Relaxed crystal structures

CaPd2In (P63/mmc), relaxed in r2SCAN:
{"group": "P6_3/mmc", "cell": {"a": 4.581, "c": 9.085}, "sites": [["Ca", "2c", "1/3", "2/3", 0.25], ["Pd", "4f", "1/3", "2/3", 0.5782], ["In", "2a", 0, 0, 0]]}

Hf2InB (P63/mmc), relaxed in r2SCAN:
{"group": "P6_3/mmc", "cell": {"a": 3.405, "c": 15.099}, "sites": [["Hf", "4f", "1/3", "2/3", 0.584], ["In", "2c", "1/3", "2/3", 0.25], ["B", "2a", 0, 0, 0]]}

Hf2InC (P63/mmc), no spin, relaxed in r2SCAN:
{"group": "P6_3/mmc", "cell": {"a": 3.313, "c": 14.776}, "sites": [["Hf", "4f", "1/3", "2/3", 0.5824], ["In", "2c", "1/3", "2/3", 0.25], ["C", "2a", 0, 0, 0]]}

SrPd2In (P63/mmc), relaxed in r2SCAN:
{"group": "P6_3/mmc", "cell": {"a": 4.619, "c": 10.268}, "sites": [["Sr", "2c", "1/3", "2/3", 0.25], ["Pd", "4f", "1/3", "2/3", 0.5523], ["In", "2a", 0, 0, 0]]}

CaPd2Ga (P63/mmc), no spin, relaxed in r2SCAN:
{"group": "P6_3/mmc", "cell": {"a": 4.342, "c": 9.443}, "sites": [["Ca", "2c", "1/3", "2/3", 0.25], ["Pd", "4f", "1/3", "2/3", 0.5674], ["Ga", "2a", 0, 0, 0]]}
